Relaxed surfaces of CaRhSi (P4/nmm)

Miller indices refer to the conventional cell with roughly a = 4.1 Å, c = 7.0 Å. A slab's termination, or an adsorbate's site, needn't be the most stable one. Unless it was free, the lattice is the bulk crystal's, which may come from another functional.

A (001) slab (4 Ca, 4 Rh and 4 Si atoms), relaxed in RPBE:
12
Lattice="4.1513 0 0 0 4.1513 0 0 0 26.8241" pbc="T T F"
Ca 3.113 3.113 7.506
Si 1.038 1.038 8.552
Rh 3.113 1.038 9.836
Rh 1.038 3.113 9.836
Si 3.113 3.113 11.137
Ca 1.038 1.038 12.206
Ca 3.113 3.113 14.618
Si 1.038 1.038 15.688
Rh 3.113 1.038 16.988
Rh 1.038 3.113 16.988
Si 3.113 3.113 18.272
Ca 1.038 1.038 19.318

A (001) slab with H added as an adsorbate (8 Ca, 1 H, 8 Rh and 8 Si atoms), relaxed in RPBE with the first 16 atoms held:
25
Lattice="4.1513 4.1513 0 -4.1513 4.1513 0 0 0 26.8241" pbc="T T F"
Ca -1.038 3.113 6.256
Ca 3.113 3.113 6.256
Si 1.038 1.038 7.302
Si 1.038 5.189 7.302
Rh -1.038 1.038 8.586
Rh -3.113 3.113 8.586
Rh 1.038 3.113 8.586
Rh -1.038 5.189 8.586
Si -1.038 3.113 9.887
Si 3.113 3.113 9.887
Ca 1.038 1.038 10.956
Ca 1.038 5.189 10.956
Ca -1.038 3.113 13.368
Ca 3.113 3.113 13.368
Si 1.038 1.038 14.438
Si 1.038 5.189 14.438
Rh -1.038 1.038 15.745
Rh -3.113 3.113 15.722
Rh 1.038 3.113 15.727
Rh -1.038 5.189 15.745
Si -1.079 3.113 16.972
Si -0.997 7.265 16.972
Ca 1.038 1.261 18.207
Ca 1.038 4.966 18.207
H 1.038 3.113 19.516

A (001) slab with H added as an adsorbate (8 Ca, 1 H, 8 Rh and 8 Si atoms), relaxed in RPBE with the first 16 atoms held:
25
Lattice="4.1513 4.1513 0 -4.1513 4.1513 0 0 0 26.8241" pbc="T T F"
Ca -1.038 3.113 6.256
Ca 3.113 3.113 6.256
Si 1.038 1.038 7.302
Si 1.038 5.189 7.302
Rh -1.038 1.038 8.586
Rh -3.113 3.113 8.586
Rh 1.038 3.113 8.586
Rh -1.038 5.189 8.586
Si -1.038 3.113 9.887
Si 3.113 3.113 9.887
Ca 1.038 1.038 10.956
Ca 1.038 5.189 10.956
Ca -1.038 3.113 13.368
Ca 3.113 3.113 13.368
Si 1.038 1.038 14.438
Si 1.038 5.189 14.438
Rh 1.036 3.112 15.779
Rh -1.039 5.187 15.779
Rh 3.112 5.187 15.759
Rh 1.036 7.264 15.759
Si -1.042 3.109 16.964
Si 3.117 3.117 17.054
Ca 1.032 1.032 18.09
Ca 1.064 5.215 18.09
H -1.14 3.011 18.643

A (001) slab with O added as an adsorbate (8 Ca, 1 O, 8 Rh and 8 Si atoms), relaxed in RPBE with the first 16 atoms held:
25
Lattice="4.1513 4.1513 0 -4.1513 4.1513 0 0 0 26.8241" pbc="T T F"
Ca -1.038 3.113 6.256
Ca 3.113 3.113 6.256
Si 1.038 1.038 7.302
Si 1.038 5.189 7.302
Rh -1.038 1.038 8.586
Rh -3.113 3.113 8.586
Rh 1.038 3.113 8.586
Rh -1.038 5.189 8.586
Si -1.038 3.113 9.887
Si 3.113 3.113 9.887
Ca 1.038 1.038 10.956
Ca 1.038 5.189 10.956
Ca -1.038 3.113 13.368
Ca 3.113 3.113 13.368
Si 1.038 1.038 14.438
Si 1.038 5.189 14.438
Rh 1.012 3.113 15.669
Rh -1.045 5.191 15.746
Rh 3.106 5.188 15.746
Rh 1.017 7.265 15.797
Si -1.053 3.113 17.021
Si 3.102 3.113 16.957
Ca 1.165 1.211 18.118
Ca 1.165 5.016 18.118
O 2.553 3.113 18.573

A (001) slab with O added as an adsorbate (8 Ca, 1 O, 8 Rh and 8 Si atoms), relaxed in RPBE with the first 16 atoms held:
25
Lattice="4.1513 4.1513 0 -4.1513 4.1513 0 0 0 26.8241" pbc="T T F"
Ca -1.038 3.113 6.256
Ca 3.113 3.113 6.256
Si 1.038 1.038 7.302
Si 1.038 5.189 7.302
Rh -1.038 1.038 8.586
Rh -3.113 3.113 8.586
Rh 1.038 3.113 8.586
Rh -1.038 5.189 8.586
Si -1.038 3.113 9.887
Si 3.113 3.113 9.887
Ca 1.038 1.038 10.956
Ca 1.038 5.189 10.956
Ca -1.038 3.113 13.368
Ca 3.113 3.113 13.368
Si 1.038 1.038 14.438
Si 1.038 5.189 14.438
Rh 1.025 3.109 15.704
Rh -1.042 5.177 15.704
Rh 3.111 5.18 15.774
Rh 1.028 7.262 15.774
Si -1.043 3.109 17.026
Si 3.108 3.108 16.952
Ca 1.193 1.193 18.136
Ca 1.014 5.166 18.085
O 2.838 2.838 18.598

A (001) slab with O added as an adsorbate (8 Ca, 1 O, 8 Rh and 8 Si atoms), relaxed in RPBE with the first 16 atoms held:
25
Lattice="4.1513 4.1513 0 -4.1513 4.1513 0 0 0 26.8241" pbc="T T F"
Ca -1.038 3.113 6.256
Ca 3.113 3.113 6.256
Si 1.038 1.038 7.302
Si 1.038 5.189 7.302
Rh -1.038 1.038 8.586
Rh -3.113 3.113 8.586
Rh 1.038 3.113 8.586
Rh -1.038 5.189 8.586
Si -1.038 3.113 9.887
Si 3.113 3.113 9.887
Ca 1.038 1.038 10.956
Ca 1.038 5.189 10.956
Ca -1.038 3.113 13.368
Ca 3.113 3.113 13.368
Si 1.038 1.038 14.438
Si 1.038 5.189 14.438
Rh -1.038 1.041 15.739
Rh -3.111 3.113 15.739
Rh 1.035 3.113 15.739
Rh -1.038 5.186 15.739
Si 3.113 3.113 16.95
Si -1.038 3.113 17.034
Ca 1.038 1.038 18.105
Ca 1.038 5.189 18.105
O 3.113 3.113 18.625
